Relaxed point defects in Sr2GeO4 (Pna21)

Each is one defect in a periodic cell, named by the atoms that it adds and removes. Nearby atoms may have rearranged, and its site needn't be the most stable one. Unless it was free, the lattice is the bulk crystal's, which may come from another functional.

Co in place of one Ge atom (CoGe15O64Sr32, charge -2, atomic moments summing to 2.9 μB), loosely relaxed in r2SCAN:
112
Lattice="0 5.8771 -9.9356 0 -5.8771 -9.9356 -14.3065 0 0" pbc="T T T"
O -11.407 0.79 -18.497
O -6.63 0.077 -17.694
O -0.081 -0.261 -17.19
Sr -8.951 1.215 -17.16
O -3.589 -0.007 -16.3
Sr -12.537 1.224 -16.23
Sr -5.438 1.776 -16.23
O -9.84 -0.352 -15.498
Ge -3.734 -1.252 -15.051
Ge -10.886 -1.718 -15.013
Sr -0.569 -1.281 -14.855
O -0.657 1.308 -14.859
O -7.737 1.715 -14.874
O -5.34 -1.908 -14.758
Sr -7.783 -1.723 -14.743
O -12.445 -0.936 -14.693
O -5.158 1.037 -13.791
O -12.404 2.13 -13.814
Sr -10.072 1.499 -13.71
O -10.035 -2.332 -13.557
O -2.877 -0.78 -13.54
Sr -2.893 1.77 -13.481
Ge -6.838 1.373 -13.381
Ge -14.032 1.658 -13.371
O -0.476 -2.767 -12.721
O -7.506 -0.117 -12.655
O -0.514 3.087 -12.653
O -7.116 -3.037 -12.527
O -14.205 0.273 -12.295
Sr -12.437 -1.6 -12.174
Sr -5.279 -1.333 -12.231
O -7.045 2.687 -12.227
Sr -12.455 4.334 -12.225
Sr -5.309 4.501 -12.192
O -10.645 0.109 -11.516
O -3.526 -2.989 -11.328
Sr -8.932 -1.769 -11.338
Sr -1.725 -1.183 -11.253
O -3.552 2.901 -11.277
Sr -8.867 4.163 -11.252
Sr -1.742 4.719 -11.227
O -11.448 2.739 -10.656
O -4.243 0.194 -10.605
O -11.432 -3.066 -10.49
Ge -10.522 1.276 -10.192
Ge -3.359 -4.224 -10.067
Ge -10.536 -4.543 -10.043
Sr -6.557 -4.365 -10.019
O -6.478 -1.773 -9.977
O -13.756 -1.25 -9.953
Sr -6.54 1.545 -10.011
Ge -3.365 1.652 -10.037
Sr -13.644 -4.529 -9.91
Sr -13.655 1.317 -9.929
O -13.688 4.656 -9.874
O -8.925 1.922 -9.797
O -6.458 4.032 -9.783
O -1.735 -4.81 -9.702
O -8.906 -3.955 -9.729
O -1.743 1.036 -9.736
O -9.056 -0.933 -8.952
O -1.967 -1.972 -8.778
O -1.967 3.914 -8.81
O -9.076 4.866 -8.785
O -11.422 0.802 -8.712
O -4.285 -3.787 -8.602
Sr -11.397 4.136 -8.559
Ge -7.418 -1.388 -8.514
Sr -4.251 -1.243 -8.519
O -4.246 2.069 -8.531
Sr -4.26 4.648 -8.507
Ge -0.281 -1.598 -8.424
Ge -0.3 4.285 -8.391
Ge -7.424 4.459 -8.344
Sr -11.194 -1.687 -8.175
O -6.668 0.088 -7.823
O -13.852 -3.058 -7.697
O -13.863 2.798 -7.733
O -7.257 -2.714 -7.371
O -0.067 -0.252 -7.31
Sr -9.043 1.324 -7.307
Sr -1.842 -4.259 -7.213
Sr -1.821 1.607 -7.213
O -7.286 3.169 -7.143
O -10.811 2.967 -6.393
O -3.596 -0.024 -6.334
Sr -12.535 1.121 -6.299
Sr -5.471 1.658 -6.285
O -10.559 -3.181 -6.208
O -10.288 -0.234 -6.039
O -3.085 -2.776 -5.691
O -2.783 3.203 -5.634
Sr -8.072 -1.618 -5.19
Co -11.176 -1.733 -5.089
Ge -3.87 -1.275 -5.103
Sr -0.617 -1.284 -4.974
O -7.839 1.209 -4.873
O -0.706 1.237 -4.9
O -5.54 -1.772 -4.817
O -12.689 -0.734 -4.577
O -12.403 2.1 -3.875
O -5.171 1.009 -3.831
Sr -10.251 0.898 -3.731
O -2.936 -0.901 -3.614
Sr -2.889 1.716 -3.573
O -9.935 -1.862 -3.507
Ge -14.034 1.613 -3.453
Ge -6.852 1.285 -3.383
O -14.275 0.347 -2.25
O -7.351 0.062 -2.198
O -10.743 0.094 -1.349
O -4.182 0.162 -0.693

Co in place of one Ge atom (CoGe15O64Sr32, charge +2, atomic moments summing to 0.9 μB), loosely relaxed in r2SCAN:
112
Lattice="0 5.8771 -9.9356 0 -5.8771 -9.9356 -14.3065 0 0" pbc="T T T"
O -6.712 0.132 -17.656
O -0.122 -0.204 -17.194
Sr -8.979 1.345 -17.155
O -3.604 -0.011 -16.285
Sr -12.549 1.173 -16.271
Sr -5.436 1.731 -16.242
O -10.072 -0.192 -15.601
Ge -10.942 -1.649 -15.029
Sr -0.61 -1.499 -14.971
Ge -3.757 -1.261 -15.04
Sr -7.769 -1.636 -14.919
O -7.773 1.679 -14.86
O -0.529 1.237 -14.773
O -5.358 -1.918 -14.683
O -12.55 -0.997 -14.681
O -5.196 0.893 -13.798
O -12.444 1.984 -13.693
O -2.791 -0.808 -13.591
O -10.047 -2.065 -13.53
Sr -9.964 1.131 -13.479
Sr -2.981 1.714 -13.473
O -10.1 3.667 -13.515
Ge -6.845 1.323 -13.376
Co -14.023 1.619 -13.365
O -0.451 3.009 -12.775
O -0.408 -2.787 -12.667
O -7.64 -0.132 -12.701
O -7.084 -3.224 -12.257
O -14.179 0.386 -12.267
O -7.05 2.666 -12.26
Sr -12.426 -1.645 -12.185
Sr -5.35 -1.351 -12.184
Sr -12.44 4.329 -12.141
O -3.569 -2.959 -11.345
Sr -1.778 -1.198 -11.258
O -10.718 0.03 -11.305
O -3.539 2.926 -11.332
Sr -8.878 4.112 -11.26
Sr -8.885 -1.763 -11.235
Sr -1.799 4.773 -11.204
O -4.218 0.203 -10.665
O -11.403 -3.158 -10.609
O -11.461 2.713 -10.593
Ge -10.518 -4.616 -10.052
Ge -3.379 -4.194 -10.092
Ge -10.534 1.274 -10.054
Ge -3.357 1.667 -10.098
Sr -13.66 -4.532 -9.951
O -13.709 -1.225 -9.955
Sr -6.521 -4.26 -9.931
O -6.542 -1.682 -9.897
Sr -6.519 1.63 -9.921
O -6.532 4.2 -9.904
O -13.705 4.637 -9.881
O -1.743 -4.779 -9.783
O -1.719 1.079 -9.813
Sr -13.64 1.349 -9.793
O -8.91 -3.978 -9.725
O -8.922 1.91 -9.741
O -1.985 -1.927 -8.818
O -9.129 -0.96 -8.797
O -1.983 3.943 -8.799
O -9.126 4.92 -8.827
O -11.438 -5.053 -8.573
O -4.259 -3.758 -8.59
O -4.245 2.073 -8.592
Sr -11.409 -1.722 -8.513
Sr -4.286 -1.185 -8.528
O -11.414 0.834 -8.548
Sr -11.391 4.15 -8.503
Sr -4.284 4.648 -8.504
Ge -0.307 -1.57 -8.444
Ge -7.458 -1.334 -8.403
Ge -0.321 4.322 -8.385
Ge -7.459 4.541 -8.417
O -13.877 -3.04 -7.732
O -6.701 0.135 -7.722
O -13.883 2.87 -7.643
O -0.043 -0.206 -7.354
Sr -1.89 -4.241 -7.311
O -7.228 -2.671 -7.28
Sr -1.864 1.609 -7.262
O -7.222 3.194 -7.306
Sr -8.987 1.33 -7.209
O -10.781 -2.926 -6.333
O -3.578 -0.051 -6.331
Sr -12.55 1.198 -6.266
Sr -5.414 1.743 -6.294
O -10.761 2.971 -6.324
O -2.894 3.149 -5.675
O -2.784 -2.733 -5.607
O -10.057 -0.217 -5.592
Ge -10.928 -1.685 -5.08
Ge -3.742 -1.297 -5.085
Sr -7.756 -1.643 -4.954
Sr -0.644 -1.226 -5.038
O -0.61 1.318 -4.938
O -7.776 1.695 -4.935
O -5.335 -1.977 -4.759
O -12.571 -1.125 -4.743
O -5.195 0.923 -3.864
O -12.328 1.952 -3.826
O -2.848 -0.828 -3.598
Sr -2.928 1.718 -3.576
Sr -10.021 1.252 -3.529
Ge -6.858 1.32 -3.451
Ge -14.005 1.601 -3.426
O -7.618 -0.156 -2.783
Sr -5.325 -1.332 -2.25
O -14.25 0.231 -2.344
O -10.695 0.023 -1.371
O -4.217 0.194 -0.689

Co in place of one Ge atom (CoGe15O64Sr32, atomic moments summing to 4.7 μB), relaxed in r2SCAN:
112
Lattice="0 5.8771 -9.9356 0 -5.8771 -9.9356 -14.3065 0 0" pbc="T T T"
O -6.698 0.153 -17.672
O -0.074 -0.265 -17.228
Sr -8.976 1.32 -17.162
Sr -1.838 1.599 -17.165
O -3.608 -0.027 -16.286
Sr -12.571 1.193 -16.215
Sr -5.421 1.768 -16.226
O -10.026 -0.216 -15.555
Ge -10.931 -1.672 -15.03
Ge -3.783 -1.273 -15.039
Sr -7.796 -1.654 -14.86
Sr -0.632 -1.317 -14.898
O -0.631 1.26 -14.87
O -7.795 1.718 -14.854
O -5.394 -1.907 -14.708
O -12.545 -1.045 -14.705
O -5.19 0.976 -13.798
O -12.345 1.965 -13.771
O -10.039 -2.153 -13.545
O -2.885 -0.83 -13.547
Sr -10.057 1.267 -13.505
Sr -2.906 1.721 -13.488
Ge -6.857 1.343 -13.381
Ge -14.015 1.602 -13.378
O -0.427 -2.804 -12.693
O -7.592 -0.139 -12.699
O -0.45 3.079 -12.698
O -7.086 -3.186 -12.297
O -14.242 0.257 -12.264
Sr -12.464 -1.6 -12.189
Sr -5.315 -1.334 -12.202
O -7.073 2.671 -12.244
Sr -12.451 4.271 -12.225
Sr -5.322 4.533 -12.194
O -3.548 -2.968 -11.321
Sr -8.899 -1.755 -11.26
Sr -1.731 -1.186 -11.255
O -10.693 0.038 -11.343
O -3.549 2.908 -11.312
Sr -1.731 4.69 -11.255
Sr -8.879 4.126 -11.225
O -11.407 -3.14 -10.601
O -4.244 0.207 -10.624
O -11.378 2.739 -10.644
Ge -10.52 -4.599 -10.058
Ge -3.365 -4.212 -10.072
Ge -10.51 1.272 -10.086
Ge -3.359 1.664 -10.065
Sr -13.66 -4.573 -9.934
Sr -6.513 -4.256 -9.947
O -6.531 -1.688 -9.905
O -13.675 -1.247 -9.894
Sr -13.663 1.322 -9.943
Sr -6.502 1.617 -9.946
O -6.52 4.185 -9.883
O -13.676 4.61 -9.897
O -8.894 1.89 -9.75
O -1.75 -4.836 -9.743
O -8.899 -3.986 -9.743
O -1.746 1.038 -9.738
O -1.968 -1.975 -8.819
O -9.13 -0.965 -8.822
O -1.969 3.902 -8.821
O -9.117 4.9 -8.799
O -11.418 -5.05 -8.568
O -4.271 -3.77 -8.587
O -11.425 0.84 -8.602
O -4.265 2.102 -8.577
Sr -11.403 -1.72 -8.49
Sr -4.253 -1.217 -8.524
Sr -11.412 4.15 -8.533
Sr -4.25 4.663 -8.525
Ge -0.299 -1.605 -8.413
Ge -7.459 -1.332 -8.42
Ge -0.3 4.268 -8.411
Ge -7.444 4.545 -8.397
O -13.858 -3.079 -7.724
O -6.711 0.146 -7.742
O -13.863 2.793 -7.724
O -7.241 -2.666 -7.291
O -0.076 -0.271 -7.284
Sr -8.98 1.373 -7.251
O -7.222 3.217 -7.263
Sr -1.83 1.597 -7.224
O -10.759 2.978 -6.361
O -10.721 -2.931 -6.342
O -3.604 -0.031 -6.347
Sr -12.557 1.176 -6.296
Sr -5.416 1.748 -6.291
O -2.939 -2.74 -5.66
O -10.101 -0.172 -5.71
O -2.888 3.152 -5.655
Co -10.943 -1.647 -5.117
Ge -3.809 -1.273 -5.1
Sr -7.824 -1.609 -4.989
Sr -0.68 -1.317 -4.972
O -0.641 1.245 -4.924
O -7.786 1.626 -4.941
O -5.43 -1.882 -4.777
O -12.58 -1.058 -4.803
O -5.181 0.963 -3.852
O -12.332 1.929 -3.866
O -10.043 -2.035 -3.588
O -2.897 -0.845 -3.613
Sr -2.901 1.721 -3.559
Sr -10.057 1.177 -3.549
Ge -6.851 1.323 -3.447
Ge -14.005 1.592 -3.447
O -7.593 -0.138 -2.732
O -14.225 0.253 -2.324
O -10.708 0.029 -1.364
O -4.248 0.207 -0.693

Cr in place of one Ge atom (CrGe15O64Sr32, charge +2), relaxed in r2SCAN:
112
Lattice="0 5.8771 -9.9356 0 -5.8771 -9.9356 -14.3065 0 0" pbc="T T T"
O -6.714 0.138 -17.672
O -0.126 -0.203 -17.193
Sr -8.98 1.35 -17.166
O -3.618 -0.006 -16.292
Sr -12.531 1.166 -16.301
Sr -5.453 1.731 -16.258
O -10.118 -0.16 -15.606
Ge -3.773 -1.267 -15.057
Ge -10.955 -1.636 -15.036
Sr -0.618 -1.569 -15.026
Sr -7.769 -1.639 -14.931
O -7.78 1.685 -14.874
O -5.365 -1.934 -14.685
O -12.58 -1.021 -14.691
O -0.526 1.244 -14.735
O -5.218 0.864 -13.823
O -12.448 1.868 -13.694
O -2.786 -0.825 -13.615
O -10.049 -2.052 -13.545
Sr -9.952 1.153 -13.481
Sr -3.051 1.701 -13.489
O -10.079 3.702 -13.535
Ge -6.853 1.322 -13.391
Cr -14.017 1.593 -13.349
O -7.655 -0.125 -12.709
O -0.373 2.968 -12.702
O -0.392 -2.777 -12.646
O -7.098 -3.219 -12.273
O -14.187 0.366 -12.275
O -7.046 2.671 -12.279
Sr -12.414 -1.646 -12.186
Sr -5.363 -1.355 -12.198
Sr -12.427 4.38 -12.138
O -3.541 2.931 -11.355
O -3.58 -2.958 -11.346
Sr -1.781 -1.21 -11.252
O -10.725 0.038 -11.315
Sr -8.869 4.125 -11.271
Sr -8.891 -1.75 -11.24
Sr -1.802 4.785 -11.213
O -4.208 0.207 -10.699
O -11.397 -3.148 -10.612
O -11.484 2.712 -10.619
Ge -10.509 -4.603 -10.056
Ge -3.383 -4.189 -10.09
Ge -10.536 1.287 -10.073
Ge -3.354 1.671 -10.123
Sr -13.663 -4.5 -9.96
Sr -6.526 -4.254 -9.943
O -6.543 -1.676 -9.909
O -13.692 -1.239 -9.929
O -1.71 1.092 -9.853
Sr -6.528 1.635 -9.935
O -6.534 4.203 -9.917
O -13.696 4.669 -9.888
O -1.742 -4.764 -9.787
Sr -13.632 1.34 -9.766
O -8.929 1.934 -9.765
O -8.906 -3.96 -9.726
O -1.985 -1.907 -8.811
O -9.126 -0.939 -8.809
O -1.98 3.951 -8.816
O -9.127 4.931 -8.834
O -11.437 -5.044 -8.583
O -4.264 -3.747 -8.59
O -11.406 0.854 -8.557
O -4.241 2.064 -8.615
Sr -11.394 -1.706 -8.513
Sr -4.29 -1.175 -8.542
Sr -11.384 4.15 -8.521
Sr -4.285 4.64 -8.506
Ge -0.304 -1.571 -8.428
Ge -7.459 -1.325 -8.413
Ge -0.317 4.336 -8.4
Ge -7.463 4.546 -8.429
O -13.891 -3.045 -7.709
O -6.693 0.143 -7.738
O -13.89 2.879 -7.653
O -0.038 -0.19 -7.353
Sr -1.89 -4.238 -7.302
O -7.233 -2.658 -7.285
Sr -1.875 1.612 -7.291
O -7.218 3.2 -7.319
Sr -8.989 1.336 -7.228
O -10.777 -2.917 -6.336
O -3.575 -0.059 -6.34
Sr -12.526 1.206 -6.262
Sr -5.409 1.745 -6.301
O -10.754 2.992 -6.337
O -2.924 3.142 -5.713
O -2.74 -2.723 -5.583
O -10.118 -0.186 -5.621
Ge -10.945 -1.673 -5.088
Ge -3.731 -1.301 -5.085
Sr -7.746 -1.638 -4.957
Sr -0.655 -1.165 -5.042
O -7.78 1.692 -4.95
O -0.609 1.385 -4.95
O -5.314 -2.004 -4.757
O -12.6 -1.168 -4.735
O -5.202 0.913 -3.873
O -12.321 1.942 -3.816
O -2.847 -0.801 -3.601
Sr -2.951 1.733 -3.587
Sr -10.013 1.259 -3.542
Ge -6.86 1.325 -3.465
Ge -14.002 1.617 -3.427
O -7.622 -0.148 -2.791
O -14.273 0.231 -2.374
Sr -5.328 -1.316 -2.263
O -10.682 0.037 -1.376
O -4.218 0.197 -0.684

Cr in place of one Ge atom (CrGe15O64Sr32, atomic moments summing to 1.8 μB), relaxed in r2SCAN:
112
Lattice="0 5.8771 -9.9356 0 -5.8771 -9.9356 -14.3065 0 0" pbc="T T T"
O -6.698 0.131 -17.651
O -0.084 -0.262 -17.229
Sr -8.982 1.316 -17.161
O -3.599 -0.01 -16.284
Sr -12.568 1.169 -16.252
Sr -5.423 1.769 -16.222
O -10.009 -0.237 -15.562
Ge -10.926 -1.682 -15.02
Ge -3.777 -1.26 -15.042
Sr -7.795 -1.661 -14.88
Sr -0.622 -1.3 -14.899
O -0.599 1.278 -14.876
O -7.793 1.727 -14.849
O -5.388 -1.895 -14.712
O -12.526 -1.012 -14.697
O -12.31 2.085 -13.858
O -5.183 0.983 -13.795
O -2.87 -0.814 -13.555
O -10.034 -2.16 -13.538
Sr -10.042 1.241 -13.509
Sr -2.893 1.736 -13.499
Ge -6.853 1.342 -13.38
Ge -13.965 1.65 -13.405
O -0.428 -2.771 -12.696
O -7.593 -0.146 -12.715
O -0.424 3.105 -12.703
O -7.065 -3.199 -12.28
O -14.156 0.307 -12.28
Sr -12.453 -1.602 -12.183
Sr -5.312 -1.33 -12.2
O -7.072 2.657 -12.228
Sr -12.474 4.316 -12.177
Sr -5.322 4.529 -12.198
O -3.533 -2.952 -11.321
Sr -8.889 -1.768 -11.272
Sr -1.718 -1.16 -11.265
O -10.676 0.044 -11.347
O -3.54 2.916 -11.323
Sr -1.738 4.706 -11.259
Sr -8.879 4.129 -11.241
O -11.381 2.74 -10.656
O -11.418 -3.136 -10.578
O -4.244 0.215 -10.625
Ge -10.521 -4.598 -10.059
Ge -3.363 -4.202 -10.077
Ge -10.506 1.28 -10.09
Ge -3.36 1.674 -10.072
Sr -13.662 -4.558 -9.925
Sr -6.513 -4.258 -9.935
O -6.518 -1.683 -9.908
O -13.677 -1.224 -9.902
Sr -13.657 1.337 -9.946
Sr -6.511 1.622 -9.924
O -6.515 4.186 -9.879
O -13.674 4.619 -9.897
O -1.742 1.051 -9.754
O -1.752 -4.834 -9.742
O -8.904 -3.977 -9.738
O -8.902 1.911 -9.726
O -1.96 -1.966 -8.831
O -9.117 -0.955 -8.844
O -1.967 3.906 -8.83
O -9.114 4.914 -8.811
O -11.417 -5.073 -8.576
O -4.267 -3.765 -8.587
O -11.422 0.853 -8.605
O -4.262 2.111 -8.581
Sr -11.388 -1.698 -8.479
Sr -4.245 -1.212 -8.53
Sr -11.391 4.129 -8.524
Sr -4.247 4.675 -8.524
Ge -0.293 -1.595 -8.419
Ge -7.454 -1.341 -8.427
Ge -0.3 4.272 -8.413
Ge -7.449 4.534 -8.396
O -13.85 -3.073 -7.742
O -6.716 0.128 -7.719
O -13.856 2.802 -7.726
O -7.245 -2.687 -7.312
O -0.078 -0.268 -7.28
O -7.245 3.189 -7.277
Sr -1.834 -4.263 -7.233
Sr -9.005 1.314 -7.229
Sr -1.829 1.608 -7.231
O -3.6 -0.021 -6.352
O -10.755 -2.94 -6.345
Sr -12.559 1.162 -6.289
Sr -5.42 1.751 -6.294
O -10.759 2.956 -6.342
O -2.915 -2.721 -5.66
O -10.142 -0.288 -5.708
O -2.888 3.163 -5.662
Cr -11.013 -1.747 -5.065
Ge -3.802 -1.263 -5.104
Sr -7.832 -1.592 -5.005
Sr -0.66 -1.294 -4.965
O -0.638 1.269 -4.924
O -7.801 1.622 -4.93
O -5.421 -1.882 -4.787
O -12.566 -0.993 -4.767
O -5.183 0.967 -3.867
O -12.339 1.982 -3.861
O -10.027 -2.029 -3.607
O -2.892 -0.828 -3.616
Sr -10.076 1.133 -3.595
Sr -2.906 1.735 -3.562
Ge -6.852 1.318 -3.444
Ge -14.008 1.622 -3.446
O -7.58 -0.149 -2.734
O -14.231 0.287 -2.318
O -10.702 0.043 -1.379
O -4.251 0.22 -0.698

Cr in place of one Ge atom (CrGe15O64Sr32, charge -2, atomic moments summing to 3.2 μB), loosely relaxed in r2SCAN:
112
Lattice="0 5.8771 -9.9356 0 -5.8771 -9.9356 -14.3065 0 0" pbc="T T T"
O -11.413 0.784 -18.498
O -6.617 0.076 -17.692
O -0.085 -0.273 -17.184
Sr -8.924 1.203 -17.154
O -3.599 -0.009 -16.297
Sr -12.531 1.219 -16.291
Sr -5.432 1.785 -16.208
O -9.833 -0.398 -15.544
Ge -10.89 -1.735 -14.993
Ge -3.743 -1.25 -15.044
Sr -0.547 -1.3 -14.861
O -0.647 1.285 -14.863
Sr -7.79 -1.757 -14.799
O -7.74 1.667 -14.847
O -5.348 -1.907 -14.725
O -12.412 -0.872 -14.673
O -12.417 2.319 -13.979
O -5.15 0.999 -13.787
Sr -10.106 1.425 -13.72
O -2.85 -0.783 -13.553
O -10.024 -2.308 -13.53
Sr -2.891 1.773 -13.498
Ge -6.833 1.305 -13.361
Ge -13.996 1.722 -13.424
O -0.454 -2.735 -12.708
O -7.504 -0.206 -12.686
O -0.499 3.129 -12.687
O -7.068 -3.197 -12.344
O -14.078 0.368 -12.299
Sr -12.42 -1.585 -12.156
Sr -5.283 -1.361 -12.207
O -7.046 2.608 -12.197
Sr -5.349 4.497 -12.22
Sr -12.469 4.35 -12.131
O -10.62 0.11 -11.485
O -3.496 -2.972 -11.33
Sr -8.913 -1.79 -11.318
Sr -1.703 -1.154 -11.269
O -3.552 2.914 -11.305
Sr -8.903 4.116 -11.272
Sr -1.756 4.726 -11.24
O -4.25 0.205 -10.612
O -11.466 2.714 -10.608
O -11.424 -3.083 -10.492
Ge -3.358 -4.215 -10.075
Ge -10.516 1.263 -10.146
Ge -3.37 1.667 -10.062
Ge -10.528 -4.558 -10.035
Sr -6.527 -4.298 -9.968
Sr -13.66 -4.515 -9.925
O -6.468 -1.746 -9.937
O -13.748 -1.226 -9.944
Sr -13.644 1.319 -9.918
Sr -6.538 1.59 -9.935
O -6.481 4.122 -9.867
O -13.695 4.665 -9.874
O -1.745 1.056 -9.762
O -1.759 -4.847 -9.693
O -8.897 -3.972 -9.725
O -8.934 1.929 -9.734
O -9.048 -0.936 -8.916
O -1.971 -1.969 -8.824
O -1.97 3.909 -8.813
O -9.085 4.89 -8.803
O -11.415 0.769 -8.67
O -4.286 -3.775 -8.607
O -4.256 2.098 -8.561
Ge -7.409 -1.376 -8.466
Sr -4.24 -1.228 -8.519
Sr -11.378 4.125 -8.517
Sr -4.259 4.674 -8.522
Ge -0.292 -1.601 -8.428
Ge -0.303 4.284 -8.394
Ge -7.426 4.487 -8.394
Sr -11.201 -1.735 -8.192
O -13.887 -3.099 -7.763
O -6.662 0.099 -7.781
O -13.859 2.8 -7.733
O -7.235 -2.726 -7.356
O -0.111 -0.266 -7.292
O -7.245 3.152 -7.256
Sr -1.843 -4.262 -7.215
Sr -9.041 1.273 -7.249
Sr -1.828 1.617 -7.224
O -10.816 2.927 -6.357
O -3.593 -0.017 -6.345
Sr -12.542 1.097 -6.298
Sr -5.448 1.696 -6.286
O -10.48 -3.209 -6.192
O -10.309 -0.347 -5.945
O -3.039 -2.761 -5.694
O -2.826 3.188 -5.646
Cr -11.346 -1.797 -5.13
Sr -8.121 -1.696 -5.059
Ge -3.849 -1.27 -5.11
O -7.825 1.478 -4.95
Sr -0.552 -1.223 -4.929
O -0.678 1.297 -4.911
O -5.502 -1.819 -4.817
O -12.624 -0.535 -4.381
O -5.187 0.982 -3.851
O -12.393 2.204 -3.872
Sr -10.295 0.873 -3.703
O -2.91 -0.872 -3.629
Sr -2.89 1.715 -3.573
O -10.025 -1.966 -3.477
Ge -14.005 1.643 -3.452
Ge -6.882 1.263 -3.446
O -7.544 -0.163 -2.63
O -0.008 0.391 -2.246
O -10.742 0.079 -1.337
O -4.23 0.2 -0.716

Cr in place of one Ge atom (CrGe15O64Sr32, charge -4, atomic moments summing to 3.2 μB), loosely relaxed in r2SCAN:
112
Lattice="0 5.8771 -9.9356 0 -5.8771 -9.9356 -14.3065 0 0" pbc="T T T"
O -6.673 0.09 -17.721
Sr -9.003 1.303 -17.17
O -0.117 -0.324 -17.112
O -3.607 -0.106 -16.338
Sr -12.6 1.254 -16.257
Sr -5.382 1.703 -16.171
O -10.134 -0.295 -15.754
Ge -11.238 -1.716 -15.17
Ge -3.878 -1.348 -15.102
Sr -8.072 -1.733 -14.989
O -0.634 1.595 -15.018
O -7.749 1.561 -14.895
O -5.561 -1.798 -14.791
Sr -0.49 -0.917 -14.63
O -12.377 2.81 -14.3
O -12.585 0.079 -13.983
O -5.142 1.004 -13.715
O -10.222 -1.954 -13.564
O -2.964 -1 -13.612
Sr -10.375 1.069 -13.602
O -9.972 3.645 -13.51
Ge -6.857 1.26 -13.379
Sr -2.57 1.664 -13.418
Cr -13.663 1.596 -13.311
O -7.569 -0.207 -12.655
O -0.538 -2.805 -12.631
O -0.54 0.332 -12.4
O -0.319 3.129 -12.439
O -7.138 -3.249 -12.262
Sr -5.341 -1.39 -12.258
O -7.072 2.623 -12.275
Sr -5.279 4.438 -12.221
Sr -12.497 -1.523 -12.14
Sr -12.437 4.345 -12.133
O -3.598 -3.041 -11.324
Sr -8.958 -1.774 -11.321
O -10.712 0.074 -11.258
O -3.496 2.864 -11.275
Sr -8.904 4.075 -11.303
Sr -1.691 4.694 -11.27
Sr -1.82 -1.226 -11.22
O -11.391 -3.086 -10.569
O -4.24 0.136 -10.624
O -11.335 2.837 -10.527
Sr -13.876 1.519 -10.284
Ge -10.496 -4.577 -10.113
Ge -3.37 -4.272 -10.074
Sr -13.63 -4.551 -9.957
Sr -6.513 -4.314 -9.961
Ge -10.521 1.327 -10.029
Sr -6.521 1.567 -9.964
Ge -3.381 1.603 -10.04
O -6.48 -1.777 -9.927
O -13.718 -1.069 -9.912
O -6.492 4.124 -9.926
O -1.733 -4.834 -9.753
O -13.642 4.698 -9.809
O -8.885 -3.97 -9.734
O -8.872 1.878 -9.731
O -1.812 0.954 -9.579
O -9.068 -1.016 -8.88
O -9.078 4.897 -8.876
O -1.941 -1.979 -8.76
O -1.941 3.889 -8.833
O -11.4 -5.106 -8.659
O -4.275 -3.815 -8.599
O -4.339 2.065 -8.6
Sr -11.372 -1.657 -8.467
Ge -7.414 -1.417 -8.452
Sr -4.245 -1.267 -8.493
O -11.342 0.864 -8.511
Sr -4.236 4.581 -8.531
Ge -0.265 -1.556 -8.422
Sr -11.309 4.136 -8.358
Ge -0.285 4.263 -8.361
Ge -7.425 4.486 -8.446
O -13.769 -3.074 -7.908
O -6.635 0.056 -7.796
O -13.863 2.732 -7.81
O -7.192 -2.743 -7.315
O -7.226 3.127 -7.345
Sr -1.819 -4.267 -7.211
Sr -8.943 1.163 -7.231
O -0.012 -0.386 -7.132
Sr -1.785 1.527 -7.149
O -10.732 -2.919 -6.419
O -3.609 -0.062 -6.355
Sr -12.573 1.282 -6.314
Sr -5.437 1.714 -6.274
O -10.377 2.741 -6.169
O -3.179 2.99 -5.756
O -3.095 -2.839 -5.726
O -9.896 -0.474 -5.681
Ge -3.777 -1.322 -5.117
Ge -11.039 -1.811 -5.003
Sr -7.871 -1.743 -4.922
O -0.661 1.247 -4.898
O -7.76 1.572 -4.924
O -5.449 -1.792 -4.787
Sr -0.292 -1.631 -4.839
O -12.278 -0.525 -4.608
O -5.156 1.046 -3.801
Sr -10.226 1.219 -3.817
O -12.439 2.214 -3.799
O -2.858 -0.919 -3.632
Sr -2.87 1.72 -3.598
Ge -6.858 1.276 -3.422
Ge -14.049 1.645 -3.429
O -7.492 -0.219 -2.697
O -14.189 0.316 -2.278
O -10.619 0.134 -1.5
O -4.225 0.129 -0.686
